Relaxed structures: Pm-3m AuZn(110) on I4/mmm La2O2Te(103)

8 cells of AuZn(110) on 3 of La2O2Te(103), with [1-1-1] along [3-3-1]; the film is strained by +1.2% and −1.8% in the plane and +0.9% along its normal. The learned potential PET-MAD placed the film on the substrate, for up to three pairs of terminations. DFT then relaxed up to 6 Å on each side of the interface, with the rest of the substrate held and the rest of the film rigid, and the same atoms of each slab alone.

The interface (48 Au, 42 La, 42 O, 21 Te and 48 Zn atoms), relaxed in r2SCAN+rVV10:
201
Lattice="-6.1695 -8.9872 0 6.1695 -8.9872 0 0 0 46.08" pbc="T T F"
O -2.055 -13.928 6.697
O 2.058 -13.928 6.697
O 0.001 -4.941 6.697
La -0.006 -13.069 7.397
Te -2.063 -10.045 7.364
Te 2.049 -10.045 7.364
La -4.116 -7.216 7.368
La -0.003 -7.216 7.368
La 4.11 -7.216 7.368
La -2.062 -4.082 7.397
La 2.051 -4.082 7.397
Te -0.007 -1.058 7.364
O -0.001 -15.304 8.112
O -2.057 -6.317 8.112
O 2.056 -6.317 8.112
O -4.112 -7.657 9.626
O 0.001 -7.657 9.626
O 4.114 -7.657 9.626
La -4.115 -9.977 10.232
La -0.002 -9.977 10.232
La 4.111 -9.977 10.232
Te -2.056 -12.877 10.307
Te 2.057 -12.877 10.307
Te 0 -3.889 10.307
La -0.001 -15.802 10.463
La -2.058 -6.815 10.463
La 2.055 -6.815 10.463
O -2.057 -9.073 11.089
O 2.056 -9.073 11.089
O 0 -0.086 11.089
O -4.113 -10.468 12.568
O 0 -10.468 12.568
O 4.113 -10.468 12.568
La 0 -12.749 13.243
La -2.057 -3.762 13.243
La 2.057 -3.762 13.243
Te -4.113 -6.681 13.316
Te 0 -6.681 13.316
Te 4.113 -6.681 13.316
La -2.056 -9.599 13.389
La 2.056 -9.599 13.389
La 0 -0.612 13.389
O -2.057 -11.88 14.063
O 2.057 -11.88 14.063
O 0 -2.893 14.063
O 0 -13.292 15.559
O -2.057 -4.305 15.559
O 2.057 -4.305 15.559
La 0 -15.573 16.233
La -2.057 -6.586 16.233
La 2.057 -6.586 16.233
Te -4.113 -9.504 16.306
Te 0 -9.504 16.306
Te 4.113 -9.504 16.306
La -2.057 -12.423 16.379
La 2.057 -12.423 16.379
La 0 -3.435 16.379
O -2.056 -14.704 17.054
O 2.057 -14.704 17.054
O 0 -5.716 17.054
O 0 -16.115 18.549
O -2.056 -7.128 18.549
O 2.056 -7.128 18.549
La -2.057 -9.409 19.224
La 2.057 -9.409 19.224
La 0 -0.422 19.224
Te 0 -12.328 19.297
Te -2.056 -3.34 19.297
Te 2.057 -3.34 19.297
La -4.113 -6.259 19.37
La 0 -6.259 19.37
La 4.113 -6.259 19.37
O -4.113 -8.54 20.045
O 0 -8.54 20.045
O 4.113 -8.54 20.045
O -2.055 -9.954 21.525
O 2.054 -9.954 21.525
O 0 -0.98 21.526
La -2.051 -12.238 22.196
La 2.05 -12.237 22.196
La -0.001 -3.259 22.222
Te 0 -15.157 22.292
Te -2.047 -6.169 22.328
Te 2.046 -6.169 22.328
La -4.112 -9.087 22.358
La 0 -9.073 22.363
La 4.111 -9.087 22.358
O -4.115 -11.376 23.002
O -0.001 -11.355 22.999
O 4.114 -11.376 23.002
O -2.039 -12.78 24.508
O 2.037 -12.779 24.508
O -0.001 -3.803 24.583
Te -0.001 -17.965 25.192
Te -2.086 -8.982 25.237
Te 2.084 -8.981 25.234
La -4.127 -6.067 25.216
La 4.125 -6.067 25.216
La -4.082 -11.862 25.326
La -0.001 -11.869 25.326
La 4.08 -11.861 25.326
La -0.001 -6.01 25.354
O -0.001 -14.188 25.98
O -2.133 -5.162 25.996
O 2.13 -5.163 25.994
Zn -0.007 -0.233 27.948
Zn -0.004 -14.106 28.013
Zn -2.988 -9.467 27.956
Zn 2.977 -9.464 27.951
Zn -2.748 -4.968 28.014
Zn 2.736 -4.97 28.013
Au -1.702 -11.862 28.232
Au 1.692 -11.858 28.235
Zn -0.007 -9.716 28.296
Au -4.343 -7.142 28.345
Au 4.333 -7.142 28.346
Au -1.396 -7.289 28.387
Au 1.383 -7.289 28.386
Au -1.483 -2.519 28.42
Au 1.469 -2.523 28.418
Zn -0.005 -4.827 28.534
Zn -0.005 -16.108 30.307
Au -1.5 -13.865 30.415
Au 1.488 -13.864 30.414
Zn -0.007 -11.619 30.406
Au -1.587 -9.387 30.444
Au 1.577 -9.388 30.442
Au -4.651 -9.32 30.394
Au 4.637 -9.318 30.399
Zn -3.047 -11.578 30.554
Zn 3.037 -11.579 30.558
Zn -3.005 -7.114 30.585
Zn 2.991 -7.113 30.585
Zn -0.006 -7.023 30.65
Au -1.681 -4.792 30.552
Au 1.669 -4.789 30.554
Zn -0.007 -2.612 30.654
Zn -0.006 -9.053 32.64
Au -4.699 -6.913 32.618
Au 4.688 -6.916 32.616
Zn -2.987 -13.605 32.71
Zn -0.007 -13.611 32.676
Zn 2.976 -13.603 32.709
Au -1.49 -11.331 32.699
Au 1.476 -11.331 32.699
Zn -3.101 -9.099 32.665
Zn 3.086 -9.099 32.666
Zn -0.007 -4.585 32.68
Au -1.608 -2.365 32.729
Au 1.598 -2.367 32.726
Zn -0.004 -0.19 32.651
Au -1.578 -6.834 32.765
Au 1.565 -6.833 32.766
Zn -0.006 -15.908 34.908
Au -1.548 -13.661 34.908
Au 1.536 -13.661 34.908
Zn -3.091 -11.414 34.908
Zn -0.006 -11.414 34.908
Zn 3.079 -11.414 34.908
Au -4.633 -9.168 34.908
Au -1.548 -9.168 34.908
Au 1.536 -9.168 34.908
Au 4.621 -9.168 34.908
Zn -3.091 -6.921 34.908
Zn -0.006 -6.921 34.908
Zn 3.079 -6.921 34.908
Au -1.548 -4.674 34.908
Au 1.536 -4.674 34.908
Zn -0.006 -2.427 34.908
Zn -0.009 -13.66 37.145
Au -1.549 -11.416 37.107
Au 1.536 -11.416 37.107
Zn -3.094 -9.166 37.145
Zn -0.009 -9.166 37.145
Zn 3.076 -9.166 37.145
Au -4.634 -6.922 37.107
Au -1.549 -6.922 37.107
Au 1.536 -6.922 37.107
Au 4.621 -6.922 37.107
Zn -3.094 -4.673 37.145
Zn -0.009 -4.673 37.145
Zn 3.076 -4.673 37.145
Au -1.549 -2.429 37.107
Au 1.536 -2.429 37.107
Zn -0.009 -0.179 37.145
Au -1.552 -13.664 39.349
Au 1.532 -13.664 39.349
Au -4.637 -9.17 39.349
Au -1.552 -9.17 39.349
Au 1.532 -9.17 39.349
Au 4.617 -9.17 39.349
Au -1.553 -4.676 39.349
Au 1.532 -4.676 39.349
Zn -0.009 -15.909 39.429
Zn -3.093 -11.415 39.429
Zn -0.008 -11.415 39.429
Zn 3.076 -11.415 39.429
Zn -3.093 -6.921 39.429
Zn -0.009 -6.921 39.429
Zn 3.076 -6.921 39.429
Zn -0.008 -2.428 39.429

The strained slab of Pm-3m AuZn(110) alone (48 Au and 48 Zn atoms), relaxed in r2SCAN+rVV10:
96
Lattice="-6.1695 -8.9872 0 6.1695 -8.9872 0 0 0 25.6" pbc="T T F"
Zn -0.008 -13.624 7.219
Zn -3.087 -9.127 7.221
Zn -0.015 -9.122 7.221
Zn 3.084 -9.137 7.225
Zn -3.098 -4.626 7.225
Zn 0.007 -4.64 7.226
Zn 3.079 -4.638 7.219
Zn 0 -0.142 7.221
Au -1.55 -11.377 7.278
Au 1.522 -11.372 7.281
Au -4.632 -6.88 7.281
Au -1.556 -6.876 7.282
Au 1.545 -6.887 7.28
Au 4.624 -6.886 7.279
Au -1.536 -2.393 7.286
Au 1.544 -2.389 7.278
Zn -0.007 -15.876 9.461
Au -1.55 -13.628 9.537
Au 1.529 -13.624 9.542
Zn -3.088 -11.377 9.463
Zn -0.012 -11.378 9.466
Zn 3.074 -11.38 9.452
Au -4.628 -9.13 9.539
Au -1.549 -9.128 9.544
Au 1.531 -9.132 9.535
Au 4.627 -9.14 9.539
Zn -3.092 -6.88 9.466
Zn -0.004 -6.881 9.455
Zn 3.085 -6.895 9.463
Au -1.546 -4.636 9.534
Au 1.548 -4.642 9.546
Zn 0.007 -2.396 9.464
Zn -0.008 -13.622 11.723
Au -1.547 -11.374 11.675
Au 1.541 -11.378 11.671
Zn -3.091 -9.128 11.723
Zn -0.001 -9.13 11.723
Zn 3.079 -9.13 11.718
Au -4.633 -6.882 11.674
Au -1.544 -6.884 11.671
Au 1.537 -6.883 11.67
Au 4.624 -6.888 11.673
Zn -3.087 -4.638 11.719
Zn -0.006 -4.635 11.72
Zn 3.086 -4.638 11.725
Au -1.55 -2.39 11.667
Au 1.539 -2.392 11.676
Zn -0.002 -0.145 11.722
Zn -0.003 -15.889 13.908
Au -1.545 -13.642 13.908
Au 1.54 -13.642 13.908
Zn -3.087 -11.395 13.908
Zn -0.003 -11.395 13.908
Zn 3.082 -11.395 13.908
Au -4.63 -9.148 13.908
Au -1.545 -9.148 13.908
Au 1.54 -9.148 13.908
Au 4.625 -9.148 13.908
Zn -3.087 -6.901 13.908
Zn -0.003 -6.901 13.908
Zn 3.082 -6.901 13.908
Au -1.545 -4.654 13.908
Au 1.54 -4.654 13.908
Zn -0.003 -2.408 13.908
Zn -0.006 -13.641 16.145
Au -1.545 -11.397 16.107
Au 1.539 -11.397 16.107
Zn -3.091 -9.147 16.145
Zn -0.006 -9.147 16.145
Zn 3.079 -9.147 16.145
Au -4.63 -6.903 16.107
Au -1.545 -6.903 16.107
Au 1.539 -6.903 16.107
Au 4.624 -6.903 16.107
Zn -3.091 -4.653 16.145
Zn -0.006 -4.653 16.145
Zn 3.079 -4.653 16.145
Au -1.546 -2.409 16.107
Au 1.539 -2.409 16.107
Zn -0.006 -0.16 16.145
Au -1.549 -13.644 18.349
Au 1.536 -13.644 18.349
Au -4.634 -9.151 18.349
Au -1.549 -9.151 18.349
Au 1.536 -9.151 18.349
Au 4.62 -9.151 18.349
Au -1.549 -4.657 18.349
Au 1.536 -4.657 18.349
Zn -0.005 -15.889 18.429
Zn -3.09 -11.396 18.429
Zn -0.005 -11.396 18.429
Zn 3.08 -11.396 18.429
Zn -3.09 -6.902 18.429
Zn -0.005 -6.902 18.429
Zn 3.08 -6.902 18.429
Zn -0.005 -2.409 18.429
